Relaxed crystal structures

In2GaSb3 (I-4m2), relaxed in r2SCAN+rVV10:
{"group": "I-4m2", "cell": {"a": 4.506, "c": 19.232}, "sites": [["In", "4e", 0, 0, 0.3368], ["Ga", "2a", 0, 0, 0], ["Sb", "2c", 0, 0.5, 0.25], ["Sb", "4f", 0, 0.5, 0.5759]]}
